Relaxed structures from a DFT study of randomly placed interstitial H atoms in Ta (Im-3m); 12.0 per 100 lattice sites

They can include metastable forms, forms that only their symmetry keeps from distorting, and reference structures, such as a clean host or a free molecule. Many lattices were held, and may come from another functional. Learned potentials proposed many of the starting structures, and made any amorphous part.

A periodic cell (24 H and 200 Ta atoms), relaxed in PBEsol with the lattice free:
224
Lattice="-3.2901 -6.5874 -13.1669 3.2855 -13.1753 6.5848 -14.8222 -1.653 4.9449" pbc="T T T"
Ta -4.94 -8.245 -11.512
Ta -6.578 -9.877 -9.873
Ta -3.314 -9.909 -9.871
Ta -6.597 -6.602 -9.853
Ta -3.337 -6.6 -9.852
H -13.155 -8.254 -9.083
Ta -11.453 -8.196 -8.252
Ta -1.676 -14.808 -8.22
Ta -1.674 -11.564 -8.235
Ta -8.216 -11.507 -8.219
Ta -4.931 -11.528 -8.215
Ta -14.848 -8.249 -8.246
Ta -8.222 -8.234 -8.226
Ta -4.96 -8.247 -8.233
Ta -1.717 -8.241 -8.24
Ta -4.973 -4.955 -8.226
Ta -3.32 -16.472 -6.582
Ta -13.18 -13.205 -6.591
Ta -9.884 -13.16 -6.582
Ta -6.573 -13.172 -6.573
Ta -3.307 -13.186 -6.582
Ta -16.52 -9.979 -6.566
Ta -13.225 -9.937 -6.584
Ta -9.8 -9.907 -6.59
Ta -6.585 -9.887 -6.585
Ta -3.307 -9.891 -6.587
H -11.523 -9.09 -6.576
Ta -13.157 -6.582 -6.557
Ta -9.837 -6.57 -6.575
Ta -6.584 -6.599 -6.588
Ta -3.381 -6.63 -6.585
H -1.659 -5.803 -6.558
Ta -6.573 -16.472 -6.549
H -15.708 -8.265 -6.549
H -0.054 -18.116 -5.813
Ta -8.212 -18.116 -4.966
Ta -11.541 -14.841 -4.96
Ta -8.21 -14.822 -4.964
Ta -1.686 -14.819 -4.959
Ta -14.844 -11.599 -4.99
Ta -11.523 -11.521 -5.001
Ta -4.94 -18.123 -4.921
Ta -1.74 -18.128 -4.906
Ta -14.841 -14.844 -4.937
Ta -4.934 -14.829 -4.93
Ta -8.205 -11.535 -4.949
Ta -4.937 -11.535 -4.944
Ta -1.67 -11.531 -4.926
Ta -14.79 -8.26 -4.879
Ta -8.206 -8.251 -4.943
Ta -1.673 -8.265 -4.943
Ta -11.507 -8.208 -4.887
Ta -4.951 -8.245 -4.936
Ta -4.961 -4.96 -4.925
Ta -8.22 -4.942 -4.933
Ta -1.664 -4.901 -4.881
Ta -9.872 -19.754 -3.382
Ta -9.873 -16.475 -3.368
Ta -6.569 -19.758 -3.305
Ta -13.181 -16.467 -3.286
Ta -6.562 -16.471 -3.288
Ta -3.314 -16.474 -3.287
Ta -0.065 -16.453 -3.346
Ta -13.245 -13.244 -3.297
Ta -9.82 -13.16 -3.337
Ta -6.571 -13.181 -3.298
Ta -3.307 -13.171 -3.294
Ta -0.035 -13.191 -3.343
H -11.552 -12.376 -3.301
H -14.818 -10.716 -3.292
Ta -13.102 -9.87 -3.286
Ta -9.865 -9.873 -3.315
Ta -6.577 -9.894 -3.314
Ta -3.313 -9.867 -3.3
Ta -0.02 -9.859 -3.307
Ta -16.444 -6.637 -3.333
Ta -13.209 -6.622 -3.257
Ta -9.802 -6.616 -3.285
Ta -6.585 -6.59 -3.305
Ta -3.309 -6.59 -3.3
H -11.504 -5.754 -3.277
Ta -3.334 -3.356 -3.254
Ta -6.579 -3.311 -3.264
H -9.87 -18.117 -2.405
H -9.879 -14.821 -2.404
Ta -14.864 -18.056 -1.689
Ta -4.923 -14.816 -1.652
Ta -1.683 -14.849 -1.695
Ta -8.228 -11.519 -1.673
Ta -4.949 -11.505 -1.669
Ta -1.723 -11.467 -1.655
Ta -8.214 -8.278 -1.724
Ta -4.933 -8.22 -1.656
Ta -1.668 -8.226 -1.66
Ta -8.224 -4.917 -1.651
Ta -11.595 -18.153 -1.643
Ta -8.151 -18.122 -1.61
Ta -4.93 -18.124 -1.642
H 0.787 -16.464 -1.643
Ta -14.868 -14.827 -1.641
Ta -11.602 -14.828 -1.621
Ta -8.148 -14.818 -1.639
H -0.013 -12.309 -1.647
Ta -14.838 -11.584 -1.587
Ta -11.522 -11.51 -1.596
Ta -14.772 -8.285 -1.627
Ta -11.514 -8.245 -1.636
Ta -14.791 -4.936 -1.646
Ta -11.531 -4.895 -1.579
Ta -4.937 -4.943 -1.635
Ta -1.666 -4.943 -1.646
Ta -1.624 -1.668 -1.583
Ta -13.203 -19.721 0.043
H -11.535 -17.207 0.022
Ta -6.547 -16.51 -0.02
Ta -3.296 -16.487 0.009
Ta -13.275 -16.441 0.004
Ta -9.816 -16.42 0.019
H -1.675 -14.004 0.019
Ta -13.209 -13.186 0.012
Ta -9.88 -13.201 -0.046
Ta 0.045 -13.182 0.044
Ta -6.564 -13.101 -0.025
Ta -3.367 -13.127 0.004
Ta -13.182 -9.892 -0.013
Ta -9.88 -9.877 -0.025
Ta -6.581 -9.891 -0.04
Ta -3.299 -9.875 -0.022
Ta -0.009 -9.872 -0.013
H -8.23 -7.382 -0.04
Ta -13.171 -6.576 -0.008
Ta -3.282 -6.567 -0.02
Ta -0.014 -6.567 -0.005
Ta -9.935 -6.544 -0.016
Ta -6.529 -6.529 -0.016
Ta -9.873 -3.297 0.019
Ta -6.578 -3.291 0.013
Ta -3.292 -3.293 0.02
Ta -0.01 -3.312 0.015
Ta -0.023 -0.077 -0.029
Ta -0.046 -16.474 0.068
H -6.574 -14.802 0.83
Ta -8.222 -18.084 1.598
Ta 1.692 -14.833 1.6
Ta -11.579 -11.508 1.593
Ta -8.172 -11.5 1.643
Ta -4.952 -11.528 1.644
Ta -1.649 -11.51 1.646
Ta -14.915 -8.235 1.598
Ta -11.469 -8.218 1.596
Ta -4.933 -8.211 1.569
Ta -1.581 -8.23 1.603
Ta -8.214 -1.665 1.626
Ta -4.937 -1.643 1.648
Ta -11.509 -18.134 1.702
Ta -1.67 -14.858 1.728
Ta -11.537 -14.802 1.662
Ta -8.267 -14.827 1.702
Ta -4.876 -14.826 1.697
H -9.879 -12.365 1.658
Ta -8.274 -8.25 1.652
Ta -14.805 -4.947 1.66
Ta -11.542 -4.943 1.651
Ta -8.222 -4.929 1.662
Ta -4.923 -4.911 1.659
Ta -1.655 -4.95 1.653
H -13.194 -8.22 2.406
H 1.635 -9.872 2.481
H -6.583 -8.221 2.519
H -3.266 -8.217 2.489
Ta -9.877 -3.37 3.249
Ta -9.894 -16.451 3.316
Ta -6.569 -16.463 3.319
Ta -13.133 -16.427 3.291
H 0.815 -14.826 3.291
Ta -13.119 -13.15 3.305
Ta -6.581 -13.181 3.325
Ta -3.286 -13.184 3.316
Ta -0.04 -13.125 3.309
H -11.519 -10.688 3.315
Ta -13.24 -9.892 3.319
Ta -6.627 -9.938 3.313
Ta -3.243 -9.938 3.297
Ta -0.073 -9.889 3.332
Ta -9.812 -9.844 3.311
Ta -9.875 -6.595 3.296
Ta -0.005 -6.598 3.296
Ta -13.182 -6.535 3.319
Ta -6.581 -6.504 3.337
Ta -3.288 -6.512 3.333
Ta -13.182 -3.318 3.293
Ta -6.581 -3.284 3.293
Ta -9.876 -13.21 3.375
H -4.926 -9.89 4.184
Ta -11.512 -14.828 4.948
Ta -4.941 -14.833 4.945
Ta 1.613 -11.544 4.943
Ta -11.54 -4.968 4.938
Ta -8.24 -4.953 4.932
Ta -8.227 -14.838 4.96
Ta -1.664 -14.83 4.967
Ta -11.506 -11.559 5.009
Ta -4.943 -11.617 4.99
Ta -8.229 -11.546 4.961
Ta -1.671 -11.538 4.969
Ta -11.517 -8.221 4.952
Ta -8.238 -8.237 4.969
Ta -4.942 -8.168 5.002
Ta -1.657 -8.238 4.969
Ta -9.89 -16.463 6.604
Ta -13.171 -13.242 6.585
Ta -9.87 -13.191 6.606
Ta -6.59 -13.203 6.596
Ta -3.296 -13.204 6.601
Ta -0.016 -13.185 6.594
Ta -9.88 -9.89 6.602
Ta -6.603 -9.885 6.609
Ta -13.182 -9.829 6.556
Ta -13.188 -6.615 6.571
Ta -8.243 -14.84 8.209
Ta -8.248 -11.539 8.211
Ta -11.518 -14.829 8.251
Ta -11.48 -11.541 8.289
Ta -9.883 -13.199 9.862

A periodic cell (24 H and 200 Ta atoms), relaxed in PBEsol with the lattice free:
224
Lattice="0.0002 -6.5674 -13.1824 -13.1795 -6.5715 3.2978 -6.6013 13.1622 -6.6047" pbc="T T T"
Ta -8.293 4.91 -18.143
H -6.591 5.74 -18.118
Ta -13.202 0.013 -16.477
Ta -6.619 0.065 -16.491
Ta -9.876 3.239 -16.502
Ta -13.205 3.318 -16.492
Ta -6.591 3.289 -16.501
H -10.665 4.965 -16.526
Ta -6.603 6.648 -16.44
Ta -8.239 1.579 -14.87
Ta -4.952 1.647 -14.854
Ta -14.852 1.65 -14.854
Ta -11.562 4.978 -14.86
Ta -8.237 5.02 -14.868
Ta -18.06 -1.665 -14.843
Ta -14.833 -1.641 -14.838
Ta -11.625 -1.642 -14.827
Ta -8.237 -1.643 -14.826
Ta -4.913 -1.624 -14.767
H -10.675 0.01 -14.839
Ta -18.122 1.642 -14.808
Ta -11.578 1.692 -14.849
H -8.246 3.299 -14.081
Ta -13.199 -6.554 -13.185
Ta -3.301 -6.565 -13.175
Ta -16.473 -6.531 -13.184
Ta -9.898 -6.543 -13.185
Ta -6.602 -6.495 -13.161
Ta -16.481 -3.281 -13.197
Ta -13.219 -3.282 -13.175
Ta -6.59 -3.277 -13.18
Ta -3.289 -3.272 -13.173
Ta -16.488 -0.009 -13.201
Ta -13.225 0.009 -13.174
Ta -6.592 -0.003 -13.185
Ta -3.28 0.02 -13.18
Ta -16.509 3.288 -13.198
Ta -13.242 3.27 -13.236
Ta -9.899 3.262 -13.155
Ta -6.592 3.265 -13.157
H -11.575 4.158 -13.157
H -4.93 4.194 -13.189
Ta -9.886 6.597 -13.198
Ta -6.6 6.611 -13.191
Ta -9.856 -3.274 -13.111
Ta -9.869 -0.008 -13.115
Ta -4.965 -8.195 -11.585
Ta -18.147 -1.595 -11.615
Ta -4.928 -1.645 -11.56
Ta -14.848 -8.168 -11.527
Ta -11.525 -8.155 -11.531
Ta -8.239 -8.179 -11.527
Ta -14.818 -4.915 -11.549
Ta -11.535 -4.907 -11.531
Ta -8.234 -4.902 -11.515
Ta -4.94 -4.896 -11.536
Ta -1.648 -4.879 -11.534
Ta -14.836 -1.64 -11.541
Ta -11.538 -1.639 -11.527
Ta -8.221 -1.645 -11.526
Ta -14.891 1.579 -11.544
Ta -11.541 1.621 -11.522
Ta -8.249 1.631 -11.53
Ta -4.94 1.626 -11.547
Ta -18.132 1.663 -11.529
H -14.011 3.261 -11.505
Ta -14.923 4.93 -11.545
Ta -11.535 4.983 -11.462
Ta -8.247 4.959 -11.54
Ta -4.948 4.998 -11.475
Ta -8.179 8.197 -11.543
Ta -13.167 -13.077 -9.883
Ta -13.25 -9.836 -9.928
Ta -9.815 -9.844 -9.926
Ta -13.165 -6.561 -9.888
Ta -9.883 -6.558 -9.882
Ta -6.606 -6.541 -9.895
Ta -3.255 -6.479 -9.899
Ta -16.452 -3.306 -9.95
Ta -13.163 -3.274 -9.901
Ta -9.876 -3.273 -9.895
Ta -6.573 -3.278 -9.905
Ta -3.286 -3.264 -9.891
Ta -16.477 0.022 -9.887
Ta -13.176 0.01 -9.902
Ta -9.892 0.006 -9.893
Ta -6.578 -0.044 -9.938
Ta -3.292 0.005 -9.896
Ta -16.527 3.276 -9.882
Ta -9.887 3.286 -9.889
Ta -6.595 3.357 -9.927
Ta -13.16 6.599 -9.878
Ta -9.876 6.583 -9.867
Ta -6.587 6.589 -9.887
Ta -6.592 9.852 -9.902
Ta -13.155 3.277 -9.824
Ta -3.338 3.3 -9.829
H -11.532 -9.842 -9.113
H -6.601 1.652 -9.062
Ta -11.542 -4.93 -8.254
Ta -8.227 -4.922 -8.264
Ta -4.928 -4.907 -8.26
Ta -14.794 -1.572 -8.251
Ta -11.56 -1.632 -8.261
Ta -8.188 -1.633 -8.318
Ta -4.944 -1.624 -8.257
Ta -1.649 -1.631 -8.253
Ta -8.249 4.943 -8.254
Ta -4.951 4.958 -8.254
Ta -14.83 -8.2 -8.241
Ta -11.531 -8.155 -8.21
Ta -8.249 -8.207 -8.246
Ta -14.785 -4.979 -8.249
Ta -1.64 -4.895 -8.223
H -15.647 -3.28 -8.225
Ta -4.892 1.64 -8.217
Ta -18.14 1.652 -8.243
Ta -14.832 1.662 -8.243
Ta -11.539 1.665 -8.233
Ta -8.312 1.651 -8.219
Ta -18.151 4.922 -8.239
Ta -14.907 4.891 -8.24
Ta -11.458 4.908 -8.222
H -13.183 5.704 -8.2
Ta -11.519 8.246 -8.232
Ta -8.234 8.225 -8.244
Ta -4.95 8.231 -8.248
Ta -6.575 -6.546 -6.665
Ta -9.893 -3.309 -6.678
Ta -3.288 -3.236 -6.654
Ta -13.186 -9.839 -6.569
Ta -13.19 -6.579 -6.591
Ta -9.914 -6.551 -6.603
Ta -13.183 -3.265 -6.613
Ta -6.559 -3.275 -6.614
Ta -0.009 -3.281 -6.577
H -9.024 -1.614 -6.604
Ta -16.478 0.033 -6.588
Ta -13.198 0.044 -6.601
Ta -6.574 0.01 -6.574
Ta -3.302 -0.018 -6.605
Ta -9.943 0.066 -6.596
Ta -16.489 3.282 -6.595
Ta -13.192 3.285 -6.585
Ta -9.894 3.295 -6.595
Ta -6.661 3.301 -6.621
Ta -3.229 3.298 -6.638
Ta -16.484 6.56 -6.594
Ta -9.873 6.58 -6.605
Ta -6.587 6.583 -6.609
Ta -6.591 9.84 -6.605
Ta -9.902 9.863 -6.608
Ta -13.164 6.595 -6.519
H -4.94 3.273 -5.805
H -7.413 -6.56 -4.963
Ta -11.594 -4.97 -4.958
Ta -14.817 -4.926 -4.959
Ta -8.237 -4.868 -5.019
Ta -4.973 -4.944 -4.955
H -3.276 -4.097 -4.957
H -10.723 -3.264 -4.97
Ta -14.829 -1.617 -4.971
Ta -11.592 -1.559 -4.96
Ta -8.254 1.644 -4.97
Ta -1.707 1.593 -5.009
Ta -18.062 4.896 -4.954
Ta -11.545 4.932 -4.959
Ta -8.244 4.932 -4.988
Ta -4.921 4.993 -4.98
H -19.762 5.735 -4.973
Ta -8.231 8.223 -4.971
Ta -11.555 -8.23 -4.946
Ta -8.199 -1.625 -4.88
Ta -4.955 -1.625 -4.932
Ta -1.637 -1.624 -4.948
Ta -4.957 1.589 -4.909
Ta -14.839 1.661 -4.944
Ta -11.563 1.673 -4.945
Ta -14.836 4.935 -4.942
Ta -14.82 8.19 -4.875
Ta -11.526 8.218 -4.932
Ta -4.947 8.237 -4.949
Ta -13.2 -3.232 -3.36
Ta -9.851 3.292 -3.364
Ta -9.857 6.559 -3.375
Ta -13.192 -6.597 -3.308
Ta -9.942 -6.644 -3.291
H -9.087 -4.936 -3.315
Ta -6.561 -3.281 -3.307
Ta -16.48 0.028 -3.315
Ta -13.215 0.018 -3.299
Ta -9.915 0.032 -3.303
Ta -6.598 0.011 -3.299
Ta -3.305 -0.023 -3.29
Ta -6.651 3.233 -3.287
Ta -16.46 3.279 -3.305
Ta -13.216 3.287 -3.311
Ta -3.35 3.321 -3.289
H -5.777 4.922 -3.287
Ta -16.479 6.572 -3.3
Ta -3.287 -3.262 -3.243
Ta -9.911 -3.22 -3.246
Ta -14.847 -1.599 -1.661
Ta -11.548 -1.584 -1.651
Ta -8.307 -1.606 -1.688
Ta -4.881 -1.63 -1.672
Ta -4.955 1.649 -1.651
Ta -14.844 1.654 -1.654
Ta -8.207 -4.95 -1.629
Ta -11.493 -4.95 -1.643
H -13.2 -4.081 -1.646
Ta -1.695 -1.677 -1.63
Ta -11.59 1.603 -1.646
Ta -8.24 1.644 -1.64
Ta -1.678 1.636 -1.604
H -10.665 3.272 -1.647
H -6.602 -1.623 -0.862
Ta -13.171 -6.558 -0.051
H -14.822 -4.092 -0.023
Ta -6.527 -3.302 0.031
Ta -13.128 -3.197 0.049
Ta -9.953 -3.229 0.01
H -8.256 -4.076 0.051
Ta -11.517 -4.913 1.622

A periodic cell (24 H and 200 Ta atoms), relaxed in PBEsol with the lattice free:
224
Lattice="-0.0008 -6.5825 13.171 -0.0021 -13.1729 -6.5894 16.4745 0.0024 0.0003" pbc="T T T"
Ta 3.249 -13.172 -6.55
H 11.536 -13.206 -5.829
Ta 5.005 -11.508 -4.975
Ta 8.238 -11.53 -4.953
Ta 11.525 -11.507 -4.992
Ta 14.819 -11.529 -4.969
H 3.291 -10.685 -4.954
Ta 1.589 -11.562 -4.946
H 4.938 -13.193 -4.088
Ta 0.001 -9.911 -3.36
Ta 6.565 -9.833 -3.371
H 14.816 -13.987 -3.263
Ta 3.213 -13.204 -3.264
Ta 6.654 -13.195 -3.267
Ta 9.872 -13.214 -3.349
Ta 0.047 -13.135 -3.27
Ta 13.126 -13.138 -3.28
H 11.548 -10.7 -3.281
Ta 9.849 -9.865 -3.297
Ta 13.248 -9.855 -3.349
H 9.001 -8.173 -3.321
Ta 3.274 -9.844 -3.239
H 9.906 -12.37 -1.657
Ta 4.854 -11.584 -1.686
H 6.516 -10.66 -1.657
Ta 4.897 -8.239 -1.651
H 5.86 -6.6 -1.652
Ta 11.566 -4.972 -1.665
Ta 14.823 -4.95 -1.68
Ta 1.653 -4.932 -1.653
Ta 8.248 -4.918 -1.662
Ta 1.634 -14.831 -1.628
Ta 4.933 -14.828 -1.626
Ta 8.232 -14.837 -1.631
Ta 11.533 -14.841 -1.637
Ta 1.641 -11.539 -1.622
Ta 8.229 -11.507 -1.64
Ta 11.594 -11.523 -1.573
Ta 14.832 -11.527 -1.624
H 0.023 -9.095 -1.644
H 13.176 -9.072 -1.62
Ta 1.688 -8.168 -1.64
Ta 8.231 -8.199 -1.592
Ta 11.5 -8.17 -1.634
Ta 14.84 -8.145 -1.641
Ta 4.934 -4.94 -1.63
Ta 14.82 -14.794 -1.538
Ta 0.066 -3.284 -0.051
Ta 13.122 -3.288 -0.053
Ta 0.006 -16.47 0.033
Ta 13.18 -16.48 0.04
Ta 3.263 -13.203 0.005
Ta 6.592 -13.208 0.012
Ta 9.898 -13.202 0.033
Ta 13.191 -13.176 0.045
Ta 16.47 -13.169 0.027
H 4.928 -10.725 0.005
Ta 9.908 -9.857 0.012
Ta 3.218 -9.848 0.018
Ta 6.605 -9.817 0.034
Ta 3.322 -6.582 -0.029
Ta 9.891 -6.553 0
Ta 13.177 -6.57 0.013
Ta 16.457 -6.553 0.008
Ta 3.286 -3.293 -0.002
Ta 6.609 -3.304 0.008
Ta 9.839 -3.276 0.037
Ta 13.195 -9.909 0.091
Ta 16.457 -9.915 0.076
Ta 6.629 -6.578 0.078
H 14.823 -3.324 0.775
Ta 1.646 -14.821 1.644
Ta 4.93 -14.825 1.636
Ta 1.629 -4.874 1.639
Ta 4.968 -4.923 1.649
Ta 11.518 -4.903 1.593
Ta 4.947 -1.713 1.614
Ta 8.217 -1.652 1.65
Ta 14.822 -1.621 1.618
Ta 8.172 -14.872 1.651
Ta 11.608 -14.87 1.668
Ta 14.829 -14.832 1.659
H 9.891 -14.074 1.717
Ta 4.918 -11.569 1.724
Ta 8.271 -11.584 1.662
Ta 1.631 -11.54 1.665
Ta 11.541 -11.53 1.675
Ta 14.82 -11.545 1.695
H 7.473 -9.868 1.715
Ta 1.589 -8.291 1.668
Ta 4.942 -8.22 1.675
Ta 8.292 -8.158 1.674
Ta 11.533 -8.241 1.65
Ta 14.827 -8.241 1.667
H 2.436 -6.596 1.655
Ta 14.82 -5.007 1.676
Ta 8.238 -4.928 1.683
Ta 11.514 -1.712 1.664
Ta 1.65 -1.647 1.652
Ta 0.006 -16.465 3.289
Ta 6.584 -16.464 3.277
Ta 9.887 -16.49 3.294
Ta 13.188 -16.469 3.299
Ta 3.29 -16.45 3.27
Ta 3.286 -13.182 3.282
Ta 6.584 -13.184 3.3
Ta 13.186 -13.176 3.315
Ta 16.469 -13.172 3.292
Ta 3.289 -9.895 3.308
Ta 9.907 -9.876 3.312
Ta 13.178 -9.884 3.307
Ta 16.451 -9.915 3.31
Ta 3.366 -6.581 3.308
Ta 6.589 -6.581 3.313
Ta 9.844 -6.604 3.312
Ta 13.23 -6.644 3.311
Ta 16.448 -6.603 3.309
H 11.548 -5.746 3.302
Ta 0.049 -3.288 3.274
Ta 3.301 -3.288 3.301
Ta 6.584 -3.287 3.31
Ta 9.863 -3.279 3.307
Ta 13.116 -3.309 3.288
Ta 9.894 -13.143 3.372
Ta 6.548 -9.881 3.375
H 14.82 -3.298 4.139
Ta 1.629 -18.114 4.913
Ta 8.238 -18.106 4.915
Ta 11.536 -18.1 4.905
Ta 14.826 -18.109 4.913
Ta 4.986 -18.041 4.918
Ta 1.645 -14.78 4.863
Ta 4.952 -14.809 4.91
Ta 8.242 -14.818 4.93
Ta 11.527 -14.819 4.948
Ta 14.817 -14.819 4.94
Ta 1.631 -11.546 4.926
Ta 4.932 -11.544 4.932
Ta 8.237 -11.507 4.949
Ta 1.607 -8.312 4.939
Ta 8.232 -8.236 4.944
Ta 1.616 -4.873 4.942
Ta 8.229 -4.938 4.945
Ta 11.54 -11.515 4.958
Ta 14.817 -11.528 4.952
Ta 11.528 -8.251 4.95
Ta 4.949 -8.239 4.961
Ta 14.834 -8.249 4.961
H 2.415 -6.595 4.964
Ta 14.825 -5.009 4.988
Ta 4.965 -4.924 4.952
Ta 11.525 -4.908 5.014
Ta 3.345 -16.442 6.505
Ta 6.607 -16.44 6.547
Ta 3.284 -9.932 6.515
Ta 9.893 -16.458 6.564
Ta 13.168 -16.458 6.562
Ta 16.401 -16.498 6.562
H 1.624 -15.631 6.577
Ta 3.301 -13.157 6.575
Ta 6.586 -13.162 6.551
Ta 9.896 -13.161 6.566
Ta 13.181 -13.171 6.58
Ta 16.455 -13.157 6.585
Ta 6.59 -9.873 6.571
Ta 9.895 -9.864 6.57
Ta 13.176 -9.874 6.582
Ta 16.448 -9.893 6.587
Ta 3.329 -6.566 6.63
Ta 6.604 -6.569 6.586
Ta 9.894 -6.58 6.587
Ta 13.169 -6.601 6.602
Ta 16.442 -6.589 6.596
Ta 3.29 -3.288 6.579
Ta 6.57 -3.303 6.584
Ta 9.884 -3.309 6.592
Ta 8.204 -14.796 8.13
Ta 4.947 -14.783 8.199
Ta 11.546 -14.79 8.208
Ta 14.834 -14.804 8.202
Ta 1.62 -11.542 8.219
Ta 4.944 -11.535 8.195
Ta 8.259 -11.507 8.177
Ta 11.554 -11.501 8.209
Ta 14.819 -11.524 8.223
H 3.291 -9.015 8.186
Ta 1.565 -8.197 8.205
Ta 5.01 -8.186 8.214
Ta 8.256 -8.203 8.198
Ta 11.539 -8.228 8.218
Ta 14.817 -8.223 8.227
Ta 1.639 -4.938 8.224
Ta 4.945 -4.938 8.233
Ta 8.243 -4.943 8.226
Ta 11.535 -4.93 8.236
Ta 14.83 -4.942 8.239
Ta 1.638 -14.767 8.281
Ta 6.612 -13.146 9.786
Ta 6.674 -9.87 9.811
Ta 9.865 -9.859 9.793
Ta 3.256 -6.566 9.806
Ta 13.183 -13.151 9.852
Ta -0.001 -13.132 9.866
Ta 3.298 -13.145 9.873
Ta 9.919 -13.081 9.856
Ta 3.223 -9.892 9.876
Ta 13.198 -9.869 9.857
Ta 16.464 -9.87 9.864
Ta 6.615 -6.562 9.862
Ta 9.893 -6.576 9.871
Ta 13.195 -6.568 9.861
Ta 16.467 -6.573 9.863
H 4.962 -9.873 10.614
H 10.688 -9.86 11.506
Ta 1.639 -8.229 11.506
Ta 4.969 -8.224 11.547
Ta 8.216 -8.218 11.503
Ta 11.56 -8.168 11.478
Ta 14.841 -8.225 11.481
H 4.099 -6.55 11.514
Ta 9.821 -6.586 13.112
Ta 13.251 -6.583 13.11
Ta 6.626 -6.576 13.155
Ta 16.46 -6.589 13.15
